Relaxed structures: Fd-3m ZnGa2O4(111) on 4H SiC(10-10)

2 cells of ZnGa2O4(111) on 2 of SiC(10-10), with [1-10] along [1-210]; the film is strained by +4.5% and −1.3% in the plane and −0.9% along its normal. The learned potential PET-MAD placed the film on the substrate, for up to three pairs of terminations. DFT then relaxed up to 6 Å on each side of the interface, with the rest of the substrate held and the rest of the film rigid, and the same atoms of each slab alone.

The interface (56 C, 32 Ga, 64 O, 56 Si and 16 Zn atoms), relaxed in r2SCAN+rVV10:
224
Lattice="6.1479 0 0 0 10.0628 0 0 0 50.4" pbc="T T F"
C 1.536 0.694 6.765
C 4.61 0.694 6.765
Si 1.536 2.399 6.827
Si 4.61 2.399 6.827
C 3.072 3.258 7.384
C 6.146 3.258 7.384
Si 3.072 9.985 7.374
Si 6.146 9.985 7.374
C 3.071 8.194 7.611
C 6.146 8.194 7.611
Si 3.072 5.066 7.68
Si 6.146 5.066 7.68
Si 1.535 7.62 8.346
Si 4.609 7.62 8.346
C 1.536 5.689 8.418
C 4.61 5.689 8.418
C 3.073 0.627 9.292
C 6.147 0.627 9.292
Si 0 2.467 9.327
Si 3.074 2.467 9.327
Si 1.536 0.002 10.163
Si 4.61 0.002 10.163
C 1.536 3.169 10.15
C 4.61 3.169 10.15
Si 1.537 5.047 10.223
Si 4.611 5.047 10.223
C 1.536 8.179 10.199
C 4.61 8.179 10.199
C 3.073 5.664 11.067
C 6.147 5.664 11.067
Si 0 7.579 11.061
Si 3.074 7.579 11.061
C 1.537 0.625 11.956
C 4.611 0.625 11.956
Si 1.537 2.516 11.956
Si 4.611 2.516 11.956
Si 0 0.001 12.844
Si 3.074 0.001 12.844
C 0 3.147 12.844
C 3.074 3.147 12.844
Si 0 5.033 12.844
Si 3.074 5.033 12.844
C 0 8.178 12.844
C 3.074 8.178 12.844
C 1.537 5.656 13.731
C 4.611 5.656 13.731
Si 1.537 7.548 13.731
Si 4.611 7.548 13.731
C 0 0.625 14.619
C 3.074 0.625 14.619
Si 0 2.516 14.619
Si 3.074 2.516 14.619
Si 1.537 0.001 15.506
Si 4.611 0.001 15.506
C 1.537 3.147 15.506
C 4.611 3.147 15.506
Si 1.537 5.033 15.506
Si 4.611 5.033 15.506
C 1.537 8.178 15.506
C 4.611 8.178 15.506
C 0 5.656 16.393
C 3.074 5.656 16.393
Si 0 7.548 16.393
Si 3.074 7.548 16.393
C 1.537 0.625 17.281
C 4.611 0.625 17.281
Si 1.537 2.516 17.281
Si 4.611 2.516 17.281
Si 0 0.001 18.168
Si 3.074 0.001 18.168
C 0 3.147 18.168
C 3.074 3.147 18.168
Si 0 5.033 18.168
Si 3.074 5.033 18.168
C 0 8.178 18.168
C 3.074 8.178 18.168
C 1.537 5.656 19.055
C 4.611 5.656 19.055
Si 1.537 7.548 19.055
Si 4.611 7.548 19.055
C 0.001 0.615 19.99
C 3.074 0.615 19.99
Si 3.085 2.509 19.966
Si 6.137 2.509 19.966
C 1.537 3.113 20.806
Si 1.537 5.007 20.772
Si 4.611 5.007 20.78
Si 4.611 0.007 20.903
C 4.611 3.116 20.887
C 1.537 8.189 20.851
C 4.611 8.193 20.857
Si 1.537 10.058 20.908
C 0.004 5.671 21.556
C 3.07 5.671 21.556
Si 0.002 7.531 21.712
Si 3.072 7.531 21.712
Si 1.537 2.497 22.606
C 1.538 0.59 22.797
C 4.611 0.592 22.764
Si 4.611 2.513 22.779
Si 3.084 5.014 23.27
Si 6.139 5.014 23.27
C 0.056 3.174 23.472
C 3.018 3.174 23.471
C 0.012 8.126 23.567
C 3.063 8.125 23.567
Si 3.103 9.985 23.641
Si 6.12 9.986 23.641
C 4.611 5.644 24.01
C 1.537 5.567 24.077
Si 1.537 7.329 24.324
Si 4.612 7.388 24.32
Ga 1.538 3.735 24.963
O 3.217 0.168 25.394
O 6.007 0.169 25.394
Zn 4.611 4.525 25.552
O 4.612 7.71 26.005
O 1.537 7.563 26.051
Zn 1.538 0.724 26.169
O 4.611 2.667 26.397
O 1.538 2.571 26.47
O 0.125 4.857 26.516
O 2.95 4.857 26.516
Ga 4.612 0.87 26.72
Ga 3.105 8.333 27.08
Ga 6.119 8.333 27.081
Ga 1.538 5.742 27.32
Ga 0.028 3.311 27.563
Ga 3.047 3.311 27.563
O 1.538 9.384 27.756
O 4.612 9.336 27.894
O 3.238 1.627 28.445
O 5.985 1.626 28.443
O 0.186 6.923 28.396
O 2.89 6.923 28.395
O 4.612 3.991 28.629
O 1.537 4.157 28.563
Zn 4.612 5.875 29.024
Zn 1.537 0.878 29.073
Ga 4.612 2.357 29.663
Ga 1.538 7.394 29.708
Zn 4.611 9.152 30.225
Zn 1.537 4.032 30.463
O 4.616 0.907 30.931
O 3.236 3.211 30.91
O 5.987 3.208 30.909
O 1.542 5.938 30.931
O 0.162 8.243 30.91
O 2.913 8.239 30.909
O 1.54 0.787 31.017
O 4.614 5.818 31.017
Ga 0 1.603 32.049
Ga 3.075 1.604 32.049
Ga 4.614 4.12 32.049
Ga 0.001 6.636 32.049
Ga 3.074 6.634 32.049
Ga 1.54 9.151 32.049
O 4.611 2.421 33.081
O 1.537 7.452 33.081
O 0.166 0 33.189
O 1.536 2.3 33.167
O 3.24 5.031 33.189
O 5.989 5.027 33.188
O 4.61 7.332 33.167
O 2.915 10.058 33.188
Zn 1.54 4.159 33.808
Zn 4.614 9.191 33.808
Ga 1.539 0.766 34.429
Ga 4.613 5.797 34.429
Zn 4.612 2.403 35.049
Zn 1.538 7.434 35.049
O 0.162 1.534 35.671
O 2.913 1.53 35.669
O 4.616 4.261 35.691
O 3.236 6.566 35.671
O 5.987 6.562 35.669
O 1.542 9.293 35.691
O 1.54 4.141 35.777
O 4.614 9.172 35.777
Ga 1.54 2.443 36.81
Ga 0 4.957 36.81
Ga 3.075 4.959 36.809
Ga 4.614 7.474 36.81
Ga 0.001 9.99 36.809
Ga 3.074 9.988 36.81
O 1.537 0.743 37.842
O 4.611 5.775 37.842
O 4.61 0.623 37.927
O 2.915 3.35 37.949
O 0.166 3.354 37.95
O 1.536 5.655 37.927
O 3.24 8.385 37.95
O 5.989 8.381 37.949
Zn 4.614 2.492 38.578
Zn 1.54 7.519 38.641
Ga 1.539 4.199 39.199
Ga 4.613 9.135 39.19
Zn 1.541 0.741 39.778
Zn 4.613 5.879 39.795
O 0.135 4.952 40.384
O 2.944 4.951 40.383
O 3.233 10.026 40.372
O 5.995 10.026 40.368
O 1.539 2.604 40.487
O 4.614 7.704 40.466
O 1.54 7.572 40.575
O 4.614 2.546 40.699
Ga 4.615 0.766 41.429
Ga 2.997 3.457 41.549
Ga 0.082 3.46 41.552
Ga 0.02 8.425 41.692
Ga 3.059 8.422 41.693
Ga 1.539 5.98 41.765
O 1.542 4.215 42.546
O 4.613 9.337 42.541
O 1.541 9.223 42.568
O 0.121 6.814 42.691
O 2.955 6.812 42.694
O 4.616 4.169 42.82
O 3.163 1.864 42.913
O 6.065 1.863 42.907
Zn 4.614 6.123 42.93
Zn 1.54 0.898 42.986
Ga 4.614 2.584 43.66

The strained slab of Fd-3m ZnGa2O4(111) alone (32 Ga, 64 O and 16 Zn atoms), relaxed in r2SCAN+rVV10:
112
Lattice="6.1479 0 0 0 10.0628 0 0 0 32" pbc="T T F"
Ga 1.54 3.957 6.78
Zn 4.613 5.657 7.432
Zn 1.539 0.42 7.527
O 0.083 4.681 7.499
O 2.995 4.683 7.501
O 1.54 2.373 7.613
O 3.198 9.795 7.745
O 6.029 9.794 7.744
O 4.613 2.327 7.879
O 1.539 7.269 7.884
O 4.614 7.39 7.865
Ga 4.614 0.567 8.678
Ga 3.095 8.184 8.747
Ga 6.132 8.184 8.747
Ga 3.159 3.091 8.881
Ga 6.066 3.091 8.88
Ga 1.54 5.787 9.014
O 1.538 4.003 9.727
O 4.613 3.946 9.939
O 4.614 9.035 9.861
O 3.212 1.597 10.045
O 6.014 1.596 10.043
O 1.539 8.906 9.965
O 0.156 6.589 10.06
O 2.924 6.59 10.059
Zn 1.539 0.671 10.639
Zn 4.613 5.804 10.659
Ga 4.613 2.345 11.237
Ga 1.539 7.475 11.248
Zn 4.612 9.082 11.8
Zn 1.538 4.05 11.862
O 4.617 0.887 12.501
O 3.237 3.192 12.481
O 5.988 3.188 12.479
O 1.543 5.918 12.501
O 0.163 8.223 12.481
O 2.914 8.219 12.479
O 1.541 0.767 12.587
O 4.615 5.798 12.587
Ga 0.001 1.583 13.62
Ga 3.076 1.584 13.619
Ga 4.615 4.1 13.62
Ga 0.002 6.616 13.619
Ga 3.075 6.614 13.62
Ga 1.541 9.131 13.62
O 1.537 2.28 14.737
O 4.612 2.401 14.652
O 4.611 7.312 14.737
O 1.538 7.432 14.652
O 3.241 5.011 14.76
O 5.991 5.007 14.759
O 0.167 10.043 14.76
O 2.917 10.039 14.759
Zn 1.541 4.139 15.379
Zn 4.615 9.171 15.379
Ga 1.54 0.746 16
Ga 4.614 5.777 16
Zn 4.613 2.383 16.62
Zn 1.539 7.414 16.62
O 0.163 1.514 17.241
O 2.914 1.511 17.24
O 3.237 6.546 17.241
O 5.988 6.542 17.24
O 1.541 4.121 17.348
O 4.617 4.241 17.262
O 4.615 9.152 17.348
O 1.543 9.273 17.262
Ga 1.541 2.423 18.38
Ga 0.001 4.937 18.381
Ga 3.076 4.939 18.38
Ga 4.615 7.454 18.38
Ga 0.002 9.97 18.38
Ga 3.075 9.968 18.381
O 1.538 0.723 19.413
O 4.612 5.755 19.413
O 4.611 0.603 19.498
O 0.167 3.334 19.52
O 2.917 3.33 19.519
O 1.537 5.635 19.498
O 3.241 8.365 19.52
O 5.991 8.361 19.519
Zn 4.615 2.472 20.149
Zn 1.541 7.499 20.212
Ga 1.54 4.179 20.77
Ga 4.614 9.116 20.76
Zn 1.542 0.721 21.348
Zn 4.614 5.859 21.366
O 3.234 10.006 21.943
O 5.997 10.006 21.939
O 0.136 4.932 21.954
O 2.945 4.931 21.953
O 4.615 7.684 22.036
O 1.54 2.584 22.057
O 1.541 7.552 22.146
O 4.615 2.526 22.27
Ga 4.616 0.746 22.999
Ga 0.083 3.44 23.122
Ga 2.998 3.438 23.119
Ga 1.54 5.96 23.335
Ga 0.021 8.405 23.263
Ga 3.06 8.403 23.263
O 1.543 4.195 24.116
O 1.542 9.203 24.138
O 4.614 9.317 24.112
O 0.122 6.794 24.262
O 2.956 6.792 24.265
O 4.617 4.149 24.39
O 3.164 1.844 24.483
O 6.066 1.843 24.477
Zn 4.615 6.104 24.5
Zn 1.541 0.878 24.557
Ga 4.616 2.564 25.23
